Relaxed structures from a DFT study of the reaction O-MoF5* + H2O → O-MoF4(OH)* + HF (co-reactant's ligand exchange; following O-H* + MoF6 → O-MoF5* + HF; the grafted Mo is bonded to one O of the surface) on hydroxylated α-Al2O3(0001), with 15.3 bridging OH per nm²

They can include metastable forms and reference structures, such as a clean host or a free molecule. Learned potentials proposed many of the starting structures, and made any amorphous part.

A slab (Al49F4H21MoO85), relaxed in r2SCAN+rVV10 with the first 35 atoms held:
160
Lattice="12.5758 0 0 -6.2879 10.891 0 0 0 22.5" pbc="T T F"
Al 0.001 0 6
Al 8.085 1.556 6
Al 3.594 3.112 6
Al -0.897 4.668 6
Al 7.187 6.224 6
Al 2.696 7.78 6
Al -1.796 9.335 6
O 11.002 0.59 6.137
O 1.299 1.069 6.137
O 3.871 1.453 6.137
O 6.511 2.146 6.137
O 9.383 2.625 6.137
O -0.621 3.009 6.137
O 2.019 3.702 6.137
O 4.892 4.181 6.137
O 7.464 4.565 6.137
O -2.472 5.258 6.137
O 0.401 5.737 6.137
O 2.972 6.121 6.137
O 5.612 6.814 6.137
O -4.091 7.293 6.137
O -1.519 7.677 6.137
O 1.121 8.369 6.137
O 3.994 8.848 6.137
O 6.565 9.233 6.137
O -3.37 9.925 6.137
O -0.498 10.404 6.137
O 2.074 10.788 6.137
Al 5.39 1.038 7.002
Al 0.899 2.594 7.002
Al 8.984 4.149 7.002
Al 4.492 5.705 7.002
Al 0.001 7.261 7.002
Al -4.49 8.817 7.002
Al 3.594 10.373 7.002
Al 2.693 0.516 7.284
Al 10.783 2.072 7.28
Al 6.289 3.634 7.279
Al 1.798 5.188 7.282
Al -2.694 6.743 7.277
Al 5.389 8.3 7.285
Al 0.9 9.852 7.279
O 4.275 0.07 8.286
O 6.785 0.563 8.283
O 9.595 0.932 8.276
O -0.213 1.62 8.278
O 2.302 2.117 8.293
O 5.107 2.493 8.291
O 7.867 3.176 8.279
O 10.383 3.669 8.271
O 0.623 4.042 8.282
O 3.385 4.726 8.288
O 5.887 5.218 8.287
O 8.7 5.599 8.269
O -1.116 6.289 8.269
O 1.402 6.782 8.275
O 4.204 7.152 8.282
O 6.97 7.845 8.275
O -3.092 8.34 8.272
O -0.287 8.716 8.277
O 2.474 9.405 8.28
O 4.99 9.895 8.275
O -4.774 10.268 8.277
Al 8.088 1.555 9.139
Al -0.897 4.665 9.144
Al 7.19 6.23 9.147
Al 3.598 3.111 9.153
Al 2.695 7.782 9.164
Al -1.804 9.333 9.151
Al -6.287 10.887 9.16
Al 5.386 1.032 9.611
Al 0.9 2.584 9.622
Al 8.995 4.152 9.596
Al 4.491 5.711 9.626
Al -0.006 7.268 9.598
Al -4.499 8.819 9.616
Al 3.591 10.368 9.616
O 9.204 2.518 10.45
O 7.481 4.805 10.437
O 0.189 5.632 10.429
O 8.343 0.133 10.469
O 11.18 0.48 10.462
O 1.113 0.954 10.462
O 3.882 1.668 10.495
O 6.68 2.053 10.481
O -0.619 3.228 10.455
O 2.227 3.621 10.491
O 4.699 4.072 10.538
O -2.286 5.134 10.456
O 2.967 6.304 10.472
O 5.807 6.701 10.458
O 8.311 7.184 10.451
O -1.522 7.893 10.452
O 1.308 8.245 10.454
O 3.793 8.739 10.454
O 6.558 9.457 10.456
O -3.184 9.805 10.468
O -0.686 10.299 10.477
Al 6.349 3.7 11.343
Al 1.723 5.21 11.333
Al 2.681 0.48 11.425
Al 10.791 2.067 11.391
Al -2.687 6.718 11.385
Al 5.386 8.305 11.408
Al 0.901 9.833 11.364
Al 12.543 0.011 11.742
Al 8.1 1.598 11.698
Al 3.564 3.092 11.721
Al -0.92 4.667 11.724
Al 7.186 6.278 11.723
Al -1.821 9.305 11.721
Al 2.697 7.785 11.76
O 2.469 1.951 12.54
O 0.639 4.22 12.541
O -0.259 8.891 12.549
O 6.858 0.55 12.618
O 9.594 1.1 12.569
O -0.427 1.546 12.616
H 0.303 2.187 12.642
O 7.673 3.12 12.582
O -2.047 3.547 12.601
O 6.036 5.129 12.571
O 8.71 5.742 12.553
O -1.313 6.193 12.605
O 1.6 6.608 12.556
H -0.558 6.802 12.632
O 4.241 7.418 12.575
O 6.783 7.783 12.603
O -2.949 8.177 12.587
O 2.237 9.346 12.599
O 5.099 9.794 12.574
O -4.792 10.415 12.574
H 5.769 1.735 12.653
O 5.212 2.579 12.654
H 8.414 3.747 12.658
H 7.517 8.415 12.651
H 3.014 9.928 12.659
O -2.292 10.752 12.678
H 4.49 6.527 12.838
H 4.747 0.393 12.926
O 3.282 4.401 13.005
H 5.3 9.442 13.445
H 7.195 0.286 13.481
H 9.778 1.325 13.481
H 2.385 1.984 13.503
H -1.688 3.296 13.456
H 0.795 4.51 13.456
H 6.298 4.901 13.469
H 8.879 5.964 13.469
H 1.662 6.362 13.497
H -2.626 7.935 13.458
H -0.029 8.967 13.474
H -4.601 10.624 13.489
H 5.242 2.954 13.604
F 1.596 5.317 14.79
O 4.928 3.591 14.915
Mo 3.418 4.426 14.86
F 2.364 2.819 14.969
F 4.091 6.153 14.965
F 3.133 4.5 16.702

A slab (Al49F4H21MoO85), relaxed in r2SCAN+rVV10 with the first 35 atoms held:
160
Lattice="12.5758 0 0 -6.2879 10.891 0 0 0 22.5" pbc="T T F"
Al 0.001 0 6
Al 8.085 1.556 6
Al 3.594 3.112 6
Al -0.897 4.668 6
Al 7.187 6.224 6
Al 2.696 7.78 6
Al -1.796 9.335 6
O 11.002 0.59 6.137
O 1.299 1.069 6.137
O 3.871 1.453 6.137
O 6.511 2.146 6.137
O 9.383 2.625 6.137
O -0.621 3.009 6.137
O 2.019 3.702 6.137
O 4.892 4.181 6.137
O 7.464 4.565 6.137
O -2.472 5.258 6.137
O 0.401 5.737 6.137
O 2.972 6.121 6.137
O 5.612 6.814 6.137
O -4.091 7.293 6.137
O -1.519 7.677 6.137
O 1.121 8.369 6.137
O 3.994 8.848 6.137
O 6.565 9.233 6.137
O -3.37 9.925 6.137
O -0.498 10.404 6.137
O 2.074 10.788 6.137
Al 5.39 1.038 7.002
Al 0.899 2.594 7.002
Al 8.984 4.149 7.002
Al 4.492 5.705 7.002
Al 0.001 7.261 7.002
Al -4.49 8.817 7.002
Al 3.594 10.373 7.002
Al 2.696 0.52 7.284
Al 10.779 2.074 7.283
Al 6.289 3.628 7.283
Al 1.796 5.183 7.279
Al -2.694 6.742 7.278
Al 5.393 8.301 7.28
Al 0.898 9.858 7.28
O 4.279 0.068 8.28
O 6.791 0.558 8.276
O 9.598 0.929 8.28
O -0.217 1.622 8.277
O 2.295 2.124 8.288
O 5.107 2.494 8.283
O 7.867 3.177 8.282
O 10.377 3.669 8.274
O 0.616 4.046 8.283
O 3.378 4.731 8.286
O 5.885 5.226 8.285
O 8.696 5.599 8.275
O -1.118 6.29 8.272
O 1.402 6.778 8.277
O 4.203 7.152 8.282
O 6.97 7.844 8.278
O -3.089 8.341 8.276
O -0.281 8.711 8.277
O 2.484 9.398 8.282
O 4.993 9.89 8.284
O -4.771 10.27 8.271
Al -0.909 4.663 9.146
Al 7.191 6.223 9.147
Al 2.692 7.778 9.132
Al 0.01 0.008 9.151
Al 8.085 1.551 9.159
Al 3.599 3.106 9.168
Al -1.791 9.341 9.156
Al 5.387 1.037 9.624
Al 0.897 2.595 9.625
Al 8.971 4.144 9.616
Al 4.488 5.693 9.602
Al -0.015 7.27 9.598
Al -4.469 8.822 9.602
Al 3.594 10.372 9.616
O 0.185 5.637 10.434
O 6.588 9.471 10.44
O 8.367 0.108 10.469
O 11.187 0.469 10.471
O 1.109 0.962 10.459
O 3.862 1.678 10.459
O 6.698 2.032 10.464
O 9.196 2.515 10.466
O -0.632 3.231 10.456
O 2.215 3.624 10.498
O 4.678 4.087 10.502
O 7.447 4.793 10.463
O -2.3 5.142 10.463
O 2.971 6.308 10.492
O 5.783 6.715 10.465
O 8.303 7.184 10.454
O -1.519 7.901 10.458
O 1.316 8.249 10.451
O 3.823 8.71 10.479
O -3.178 9.815 10.463
O -0.669 10.293 10.465
Al 1.71 5.186 11.338
Al 5.46 8.342 11.324
Al 2.696 0.509 11.421
Al 10.776 2.069 11.401
Al 6.275 3.627 11.406
Al -2.688 6.743 11.393
Al 0.916 9.846 11.403
Al 12.557 0.03 11.734
Al 8.06 1.584 11.736
Al -0.941 4.677 11.725
Al 7.199 6.243 11.715
Al 2.666 7.767 11.683
Al -1.804 9.356 11.725
Al 3.57 3.099 11.763
O 2.407 1.976 12.546
O 0.619 4.226 12.532
H 4.667 6.278 12.475
O 6.96 0.42 12.609
O 9.601 1.099 12.572
O -0.431 1.54 12.626
O 5.13 2.641 12.551
O 7.643 3.116 12.613
O 10.522 3.553 12.611
O 5.973 5.185 12.553
O 8.712 5.762 12.564
O -1.323 6.209 12.61
O 1.603 6.611 12.551
H -0.597 6.852 12.634
O 4.273 7.201 12.599
O 6.773 7.773 12.584
O -2.945 8.224 12.588
O -0.258 8.858 12.568
O 2.315 9.255 12.627
O 5.128 9.738 12.574
O -4.783 10.419 12.578
O -2.219 10.857 12.622
H 4.783 0.619 12.697
H 0.329 2.147 12.658
H 8.39 3.734 12.669
H 7.518 8.395 12.653
H 3.058 9.881 12.665
O 3.249 4.497 13.001
H 5.472 9.452 13.425
H 7.294 0.194 13.48
H 9.775 1.328 13.486
H 2.561 1.967 13.509
H 5.289 2.827 13.483
H -1.693 3.299 13.465
H 0.763 4.443 13.465
H 6.086 4.927 13.477
H 8.873 5.952 13.488
H 1.556 6.464 13.499
H -2.629 7.976 13.459
H -0.12 9.13 13.477
H -4.593 10.695 13.477
H 4.18 7.224 13.595
Mo 3.352 4.684 14.839
F 2.902 2.747 14.932
F 5.17 4.076 14.889
F 1.456 5.047 14.905
O 3.776 6.351 14.885
F 3.281 4.489 16.694

A slab (Al49F4H21MoO85), relaxed in r2SCAN+rVV10 with the first 35 atoms held:
160
Lattice="12.5758 0 0 -6.2879 10.891 0 0 0 22.5" pbc="T T F"
Al 0.001 0 6
Al 8.085 1.556 6
Al 3.594 3.112 6
Al -0.897 4.668 6
Al 7.187 6.224 6
Al 2.696 7.78 6
Al -1.796 9.335 6
O 11.002 0.59 6.137
O 1.299 1.069 6.137
O 3.871 1.453 6.137
O 6.511 2.146 6.137
O 9.383 2.625 6.137
O -0.621 3.009 6.137
O 2.019 3.702 6.137
O 4.892 4.181 6.137
O 7.464 4.565 6.137
O -2.472 5.258 6.137
O 0.401 5.737 6.137
O 2.972 6.121 6.137
O 5.612 6.814 6.137
O -4.091 7.293 6.137
O -1.519 7.677 6.137
O 1.121 8.369 6.137
O 3.994 8.848 6.137
O 6.565 9.233 6.137
O -3.37 9.925 6.137
O -0.498 10.404 6.137
O 2.074 10.788 6.137
Al 5.39 1.038 7.002
Al 0.899 2.594 7.002
Al 8.984 4.149 7.002
Al 4.492 5.705 7.002
Al 0.001 7.261 7.002
Al -4.49 8.817 7.002
Al 3.594 10.373 7.002
Al 2.695 0.519 7.283
Al 10.781 2.074 7.283
Al 6.289 3.628 7.279
Al 1.797 5.186 7.282
Al -2.692 6.743 7.279
Al 5.39 8.302 7.281
Al 0.9 9.855 7.279
O 4.277 0.067 8.281
O 6.79 0.557 8.272
O 9.6 0.932 8.278
O -0.215 1.622 8.278
O 2.297 2.122 8.288
O 5.107 2.496 8.284
O 7.866 3.179 8.287
O 10.377 3.67 8.275
O 0.619 4.044 8.284
O 3.381 4.73 8.284
O 5.888 5.224 8.284
O 8.693 5.598 8.279
O -1.119 6.289 8.271
O 1.403 6.78 8.275
O 4.207 7.152 8.285
O 6.969 7.847 8.278
O -3.091 8.341 8.274
O -0.282 8.711 8.275
O 2.482 9.4 8.278
O 4.995 9.894 8.279
O -4.773 10.269 8.276
Al -0.904 4.666 9.148
Al 7.184 6.228 9.134
Al 0.004 0.005 9.156
Al 8.09 1.544 9.152
Al 3.595 3.108 9.161
Al 2.691 7.783 9.153
Al -1.792 9.332 9.155
Al 5.383 1.022 9.61
Al 0.897 2.596 9.625
Al 8.978 4.145 9.613
Al 4.484 5.712 9.606
Al -0.002 7.27 9.603
Al -4.482 8.831 9.607
Al 3.596 10.368 9.618
O 6.699 2.019 10.445
O 0.186 5.633 10.433
O 8.322 7.188 10.446
O 8.368 0.117 10.467
O 11.186 0.475 10.47
O 1.115 0.962 10.46
O 3.871 1.686 10.459
O 9.191 2.519 10.47
O -0.632 3.23 10.456
O 2.222 3.624 10.5
O 4.692 4.103 10.507
O 7.442 4.798 10.483
O -2.3 5.143 10.463
O 2.968 6.306 10.479
O 5.809 6.705 10.47
O -1.514 7.901 10.454
O 1.321 8.246 10.454
O 3.818 8.724 10.462
O 6.574 9.462 10.457
O -3.177 9.815 10.464
O -0.67 10.291 10.464
Al 6.286 3.585 11.321
Al 2.703 0.51 11.41
Al 10.778 2.07 11.402
Al 1.715 5.196 11.357
Al -2.665 6.744 11.388
Al 5.412 8.323 11.382
Al 0.924 9.838 11.398
Al -0.013 0.03 11.734
Al 8.062 1.585 11.736
Al -0.934 4.672 11.727
Al 7.24 6.296 11.684
Al 2.699 7.756 11.727
Al -1.798 9.355 11.728
Al 3.572 3.116 11.755
O 2.426 1.981 12.546
O 5.149 2.679 12.529
O 0.613 4.222 12.542
O 4.283 7.264 12.531
O 6.946 0.439 12.604
O 9.594 1.114 12.579
O -0.428 1.547 12.622
O 7.615 3.152 12.586
O 10.513 3.555 12.605
H 8.374 3.759 12.637
O 5.936 5.268 12.632
O 8.703 5.759 12.568
H 5.107 5.861 12.568
O -1.321 6.205 12.609
O 1.587 6.617 12.556
H -0.574 6.824 12.643
O 6.794 7.784 12.598
O -2.936 8.219 12.591
O -0.255 8.861 12.559
O 2.297 9.281 12.62
O 5.133 9.777 12.593
O -4.769 10.426 12.575
O -2.213 10.863 12.619
H 4.815 0.597 12.679
H 0.311 2.18 12.657
H 7.526 8.423 12.655
H 3.049 9.896 12.664
O 3.219 4.496 12.995
H 7.281 0.186 13.467
H 9.781 1.327 13.494
H 2.559 1.902 13.499
H 5.362 2.819 13.456
H -1.707 3.313 13.464
H 0.774 4.499 13.463
H 8.862 5.983 13.485
H 1.602 6.393 13.499
H 4.286 7.418 13.485
H -2.602 7.965 13.454
H -0.071 9.042 13.481
H 5.451 9.507 13.458
H -4.582 10.673 13.482
H 5.963 4.931 13.561
Mo 3.402 4.591 14.842
F 1.464 5.202 14.801
O 5.087 4.261 14.884
F 3.678 6.474 14.917
F 2.794 2.795 15.004
F 3.121 4.636 16.687

A slab (Al49F5H22MoO85), relaxed in r2SCAN+rVV10 with the first 35 atoms held:
162
Lattice="12.5758 0 0 -6.2879 10.891 0 0 0 22.5" pbc="T T F"
Al 0.001 0 6
Al 8.085 1.556 6
Al 3.594 3.112 6
Al -0.897 4.668 6
Al 7.187 6.224 6
Al 2.696 7.78 6
Al -1.796 9.335 6
O 11.002 0.59 6.137
O 1.299 1.069 6.137
O 3.871 1.453 6.137
O 6.511 2.146 6.137
O 9.383 2.625 6.137
O -0.621 3.009 6.137
O 2.019 3.702 6.137
O 4.892 4.181 6.137
O 7.464 4.565 6.137
O -2.472 5.258 6.137
O 0.401 5.737 6.137
O 2.972 6.121 6.137
O 5.612 6.814 6.137
O -4.091 7.293 6.137
O -1.519 7.677 6.137
O 1.121 8.369 6.137
O 3.994 8.848 6.137
O 6.565 9.233 6.137
O -3.37 9.925 6.137
O -0.498 10.404 6.137
O 2.074 10.788 6.137
Al 5.39 1.038 7.002
Al 0.899 2.594 7.002
Al 8.984 4.149 7.002
Al 4.492 5.705 7.002
Al 0.001 7.261 7.002
Al -4.49 8.817 7.002
Al 3.594 10.373 7.002
Al 2.695 0.517 7.283
Al 10.779 2.072 7.282
Al 6.292 3.63 7.282
Al 1.797 5.187 7.279
Al -2.696 6.743 7.277
Al 5.391 8.3 7.283
Al 0.9 9.857 7.279
O 4.277 0.071 8.28
O 6.79 0.559 8.277
O 9.598 0.931 8.279
O -0.213 1.622 8.282
O 2.297 2.126 8.294
O 5.111 2.495 8.285
O 7.87 3.174 8.281
O 10.38 3.666 8.273
O 0.621 4.046 8.291
O 3.379 4.725 8.288
O 5.886 5.218 8.286
O 8.697 5.596 8.275
O -1.121 6.291 8.266
O 1.401 6.782 8.277
O 4.205 7.149 8.28
O 6.971 7.843 8.276
O -3.091 8.341 8.272
O -0.284 8.713 8.277
O 2.477 9.401 8.275
O 4.994 9.894 8.276
O -4.773 10.271 8.275
Al -0.916 4.668 9.137
Al 2.696 7.788 9.148
Al 8.089 1.55 9.161
Al 3.606 3.108 9.151
Al 7.191 6.222 9.151
Al -1.801 9.34 9.153
Al -6.284 10.888 9.159
Al 5.402 1.03 9.618
Al 0.893 2.586 9.62
Al 8.972 4.138 9.616
Al 4.502 5.704 9.614
Al -0.012 7.29 9.591
Al -4.489 8.816 9.61
Al 3.596 10.371 9.616
O 0.164 5.647 10.417
O 8.312 7.18 10.45
O 3.815 8.728 10.448
O 8.362 0.108 10.468
O 11.191 0.476 10.467
O 1.119 0.963 10.466
O 3.868 1.676 10.456
O 6.7 2.037 10.463
O 9.2 2.511 10.469
O -0.621 3.235 10.464
O 2.224 3.623 10.527
O 4.68 4.089 10.529
O 7.459 4.784 10.467
O -2.298 5.136 10.462
O 2.967 6.297 10.463
O 5.81 6.699 10.455
O -1.522 7.897 10.454
O 1.322 8.235 10.468
O 6.573 9.461 10.455
O -3.18 9.808 10.46
O -0.674 10.285 10.459
Al 1.682 5.221 11.252
Al 2.699 0.492 11.399
Al 10.78 2.062 11.4
Al 6.306 3.634 11.411
Al -2.692 6.739 11.384
Al 5.419 8.304 11.395
Al 0.914 9.829 11.401
Al 12.558 0.014 11.741
Al 8.06 1.56 11.74
Al 3.607 3.067 11.727
Al -0.944 4.674 11.718
Al 7.189 6.248 11.72
Al 2.755 7.754 11.724
Al -1.794 9.344 11.724
O 0.647 4.243 12.528
O 1.685 6.558 12.549
O 6.935 0.419 12.584
O 9.609 1.096 12.567
O -0.417 1.545 12.624
O 2.437 1.987 12.566
H 0.34 2.153 12.645
O 5.146 2.637 12.556
O 7.659 3.094 12.628
O -2.041 3.551 12.618
O 6.024 5.148 12.599
O 8.721 5.759 12.561
O -1.309 6.208 12.608
H -0.609 6.881 12.618
O 4.287 7.379 12.57
O 6.81 7.778 12.594
O -2.936 8.219 12.593
H 7.565 8.388 12.625
O -0.257 8.846 12.572
O 2.326 9.279 12.615
O 5.126 9.781 12.581
H 3.09 9.888 12.626
O -4.761 10.431 12.566
O -2.211 10.861 12.612
H 4.829 0.583 12.655
H 8.414 3.704 12.677
H 4.595 6.477 12.732
O 3.325 4.385 13.225
H 0.737 4.541 13.438
H 5.367 9.414 13.435
H 7.105 0.21 13.51
H 9.767 1.286 13.491
H 2.639 1.798 13.486
H 5.364 2.779 13.48
H -1.676 3.272 13.462
H 6.295 4.9 13.487
H 8.884 5.999 13.472
H 1.58 6.455 13.495
H -2.6 7.969 13.457
H -0.118 9.099 13.496
H -4.579 10.612 13.488
H 1.741 9.386 14.227
O 1.071 9.696 14.882
Mo 3.35 4.511 14.978
F 1.578 5.186 15.02
F 2.712 2.754 15.147
F 5.111 3.883 15.096
F 3.964 6.241 15.088
H 1.365 9.432 15.756
F 3.279 4.484 16.855

A slab (Al49F5H22MoO85), relaxed in r2SCAN+rVV10 with the first 35 atoms held:
162
Lattice="12.5758 0 0 -6.2879 10.891 0 0 0 22.5" pbc="T T F"
Al 0.001 0 6
Al 8.085 1.556 6
Al 3.594 3.112 6
Al -0.897 4.668 6
Al 7.187 6.224 6
Al 2.696 7.78 6
Al -1.796 9.335 6
O 11.002 0.59 6.137
O 1.299 1.069 6.137
O 3.871 1.453 6.137
O 6.511 2.146 6.137
O 9.383 2.625 6.137
O -0.621 3.009 6.137
O 2.019 3.702 6.137
O 4.892 4.181 6.137
O 7.464 4.565 6.137
O -2.472 5.258 6.137
O 0.401 5.737 6.137
O 2.972 6.121 6.137
O 5.612 6.814 6.137
O -4.091 7.293 6.137
O -1.519 7.677 6.137
O 1.121 8.369 6.137
O 3.994 8.848 6.137
O 6.565 9.233 6.137
O -3.37 9.925 6.137
O -0.498 10.404 6.137
O 2.074 10.788 6.137
Al 5.39 1.038 7.002
Al 0.899 2.594 7.002
Al 8.984 4.149 7.002
Al 4.492 5.705 7.002
Al 0.001 7.261 7.002
Al -4.49 8.817 7.002
Al 3.594 10.373 7.002
Al 2.694 0.517 7.284
Al 10.779 2.071 7.281
Al 6.292 3.63 7.282
Al 1.798 5.188 7.279
Al -2.696 6.743 7.277
Al 5.39 8.3 7.283
Al 0.901 9.856 7.279
O 4.277 0.07 8.282
O 6.788 0.559 8.277
O 9.598 0.932 8.275
O -0.211 1.623 8.279
O 2.298 2.125 8.295
O 5.111 2.495 8.288
O 7.869 3.174 8.281
O 10.38 3.667 8.273
O 0.622 4.047 8.291
O 3.379 4.725 8.289
O 5.886 5.218 8.287
O 8.696 5.597 8.275
O -1.121 6.291 8.267
O 1.401 6.782 8.276
O 4.205 7.149 8.281
O 6.972 7.843 8.275
O -3.091 8.34 8.273
O -0.285 8.714 8.277
O 2.477 9.4 8.275
O 4.994 9.893 8.275
O -4.773 10.27 8.276
Al -0.914 4.667 9.137
Al 7.189 6.224 9.148
Al 8.09 1.549 9.156
Al 3.606 3.108 9.153
Al 2.696 7.787 9.153
Al -1.802 9.339 9.152
Al -6.285 10.889 9.16
Al 5.399 1.029 9.619
Al 0.894 2.584 9.621
Al 8.973 4.14 9.613
Al 4.501 5.707 9.616
Al -0.012 7.289 9.59
Al -4.492 8.817 9.61
Al 3.598 10.369 9.616
O 0.164 5.647 10.418
O 3.81 8.726 10.447
O 8.364 0.112 10.461
O 11.192 0.483 10.453
O 1.118 0.962 10.467
O 3.867 1.674 10.46
O 6.699 2.033 10.467
O 9.2 2.514 10.465
O -0.621 3.237 10.46
O 2.225 3.623 10.528
O 4.681 4.089 10.532
O 7.458 4.782 10.463
O -2.297 5.137 10.461
O 2.968 6.299 10.467
O 5.812 6.702 10.46
O 8.311 7.179 10.451
O -1.52 7.899 10.457
O 1.318 8.232 10.465
O 6.571 9.456 10.455
O -3.18 9.809 10.462
O -0.67 10.288 10.468
Al 1.684 5.222 11.253
Al 2.691 0.492 11.408
Al 10.782 2.063 11.394
Al 6.304 3.632 11.409
Al -2.69 6.738 11.384
Al 5.409 8.315 11.405
Al 0.93 9.826 11.394
Al 12.546 0.01 11.746
Al 8.065 1.566 11.731
Al 3.606 3.065 11.73
Al -0.942 4.673 11.718
Al 7.193 6.238 11.71
Al 2.749 7.767 11.74
Al -1.798 9.347 11.721
O 0.649 4.241 12.526
O 6.952 0.416 12.611
O 9.608 1.102 12.563
O -0.422 1.547 12.619
O 2.437 1.987 12.571
H 0.337 2.152 12.644
O 5.149 2.63 12.556
O 7.659 3.096 12.624
O -2.042 3.553 12.615
O 6.026 5.149 12.597
O 8.722 5.754 12.557
O -1.31 6.206 12.608
O 1.686 6.553 12.552
H -0.604 6.873 12.619
O 4.291 7.366 12.574
O 6.83 7.771 12.599
O -2.94 8.221 12.588
H 7.585 8.387 12.6
O -0.259 8.839 12.572
O 2.29 9.278 12.618
O 5.115 9.782 12.561
O -4.768 10.429 12.566
O -2.211 10.858 12.62
H 4.822 0.587 12.666
H 8.414 3.706 12.673
H 4.574 6.448 12.681
H 3.06 9.872 12.671
O 3.334 4.382 13.227
H 0.744 4.532 13.438
H 7.328 0.159 13.457
H 9.797 1.286 13.483
H 2.64 1.788 13.489
H 5.376 2.766 13.478
H -1.677 3.271 13.458
H 6.287 4.89 13.485
H 8.883 5.969 13.475
H 1.594 6.462 13.5
H -2.63 7.975 13.462
H -0.113 9.124 13.475
H 5.277 9.522 13.49
H -4.625 10.576 13.501
H 6.207 8.095 14.251
Mo 3.37 4.499 14.981
F 1.583 5.12 15.029
O 5.851 8.651 14.974
F 2.826 2.715 15.145
F 5.16 3.952 15.085
F 3.935 6.254 15.097
H 5.091 8.154 15.293
F 3.3 4.467 16.854

A slab (Al49F5H22MoO85), relaxed in r2SCAN+rVV10 with the first 35 atoms held:
162
Lattice="12.5758 0 0 -6.2879 10.891 0 0 0 22.5" pbc="T T F"
Al 0.001 0 6
Al 8.085 1.556 6
Al 3.594 3.112 6
Al -0.897 4.668 6
Al 7.187 6.224 6
Al 2.696 7.78 6
Al -1.796 9.335 6
O 11.002 0.59 6.137
O 1.299 1.069 6.137
O 3.871 1.453 6.137
O 6.511 2.146 6.137
O 9.383 2.625 6.137
O -0.621 3.009 6.137
O 2.019 3.702 6.137
O 4.892 4.181 6.137
O 7.464 4.565 6.137
O -2.472 5.258 6.137
O 0.401 5.737 6.137
O 2.972 6.121 6.137
O 5.612 6.814 6.137
O -4.091 7.293 6.137
O -1.519 7.677 6.137
O 1.121 8.369 6.137
O 3.994 8.848 6.137
O 6.565 9.233 6.137
O -3.37 9.925 6.137
O -0.498 10.404 6.137
O 2.074 10.788 6.137
Al 5.39 1.038 7.002
Al 0.899 2.594 7.002
Al 8.984 4.149 7.002
Al 4.492 5.705 7.002
Al 0.001 7.261 7.002
Al -4.49 8.817 7.002
Al 3.594 10.373 7.002
Al 2.694 0.517 7.284
Al 10.779 2.071 7.282
Al 6.292 3.63 7.282
Al 1.798 5.187 7.279
Al -2.696 6.744 7.277
Al 5.391 8.3 7.284
Al 0.901 9.856 7.279
O 4.277 0.07 8.281
O 6.789 0.56 8.278
O 9.599 0.931 8.278
O -0.213 1.622 8.28
O 2.297 2.126 8.293
O 5.111 2.495 8.287
O 7.869 3.174 8.281
O 10.379 3.667 8.272
O 0.621 4.046 8.291
O 3.38 4.725 8.287
O 5.886 5.218 8.287
O 8.697 5.597 8.275
O -1.121 6.291 8.267
O 1.4 6.781 8.276
O 4.205 7.149 8.279
O 6.971 7.843 8.276
O -3.091 8.341 8.272
O -0.285 8.714 8.277
O 2.478 9.4 8.276
O 4.993 9.893 8.277
O -4.773 10.27 8.276
Al -0.916 4.666 9.137
Al 8.091 1.55 9.156
Al 3.605 3.108 9.151
Al 7.19 6.224 9.15
Al 2.697 7.785 9.152
Al -1.802 9.34 9.151
Al -6.285 10.888 9.161
Al 5.4 1.032 9.618
Al 0.893 2.586 9.619
Al 8.972 4.142 9.614
Al 4.503 5.704 9.615
Al -0.013 7.288 9.589
Al -4.493 8.817 9.612
Al 3.598 10.367 9.617
O 0.163 5.645 10.419
O 8.313 7.181 10.449
O 8.365 0.113 10.463
O 11.191 0.474 10.467
O 1.115 0.964 10.463
O 3.863 1.671 10.454
O 6.701 2.036 10.469
O 9.201 2.515 10.468
O -0.625 3.234 10.457
O 2.229 3.623 10.526
O 4.68 4.087 10.532
O 7.46 4.786 10.466
O -2.298 5.137 10.464
O 2.971 6.299 10.461
O 5.808 6.703 10.457
O -1.52 7.9 10.456
O 1.319 8.233 10.46
O 3.813 8.726 10.454
O 6.57 9.459 10.458
O -3.18 9.809 10.461
O -0.67 10.29 10.466
Al 1.687 5.227 11.248
Al 2.687 0.491 11.404
Al 10.783 2.06 11.394
Al 6.309 3.642 11.418
Al -2.689 6.74 11.387
Al 5.41 8.303 11.408
Al 0.927 9.827 11.39
Al 12.56 0.007 11.746
Al 8.065 1.571 11.73
Al 3.606 3.055 11.724
Al -0.943 4.673 11.72
Al 7.193 6.258 11.715
Al 2.743 7.766 11.736
Al -1.801 9.347 11.72
O 5.15 2.645 12.539
O 0.653 4.233 12.503
O 1.658 6.563 12.54
O 6.949 0.423 12.613
H 4.838 0.581 12.638
O 9.607 1.099 12.568
O -0.417 1.545 12.623
O 2.442 1.995 12.578
H 0.348 2.144 12.626
O 7.662 3.098 12.633
O -2.037 3.548 12.62
O 6.022 5.156 12.581
O 8.72 5.76 12.562
O -1.31 6.204 12.61
H -0.588 6.852 12.625
O 4.272 7.366 12.595
O 6.806 7.779 12.597
O -2.936 8.22 12.589
H 7.546 8.406 12.641
O -0.258 8.844 12.564
O 2.284 9.28 12.616
O 5.121 9.778 12.586
O -4.763 10.443 12.577
O -2.205 10.863 12.617
H 8.414 3.712 12.68
H 4.588 6.458 12.704
H 3.05 9.876 12.677
O 3.333 4.409 13.255
H 0.783 4.347 13.446
H 5.366 9.427 13.447
H 7.333 0.154 13.451
H 9.783 1.313 13.483
H 2.589 1.684 13.482
H 5.332 2.634 13.479
H -1.665 3.266 13.458
H 6.264 4.958 13.489
H 8.869 6.003 13.476
H 1.721 6.472 13.493
H -2.613 7.97 13.457
H -0.096 9.108 13.47
H -4.611 10.694 13.497
Mo 3.342 4.487 15.004
O 2.088 0.766 15.144
F 4.176 2.799 15.111
F 1.644 3.633 15.078
F 2.448 6.117 15.124
F 4.981 5.316 15.178
H 2.967 0.82 15.532
H 1.63 1.554 15.46
F 3.259 4.348 16.88
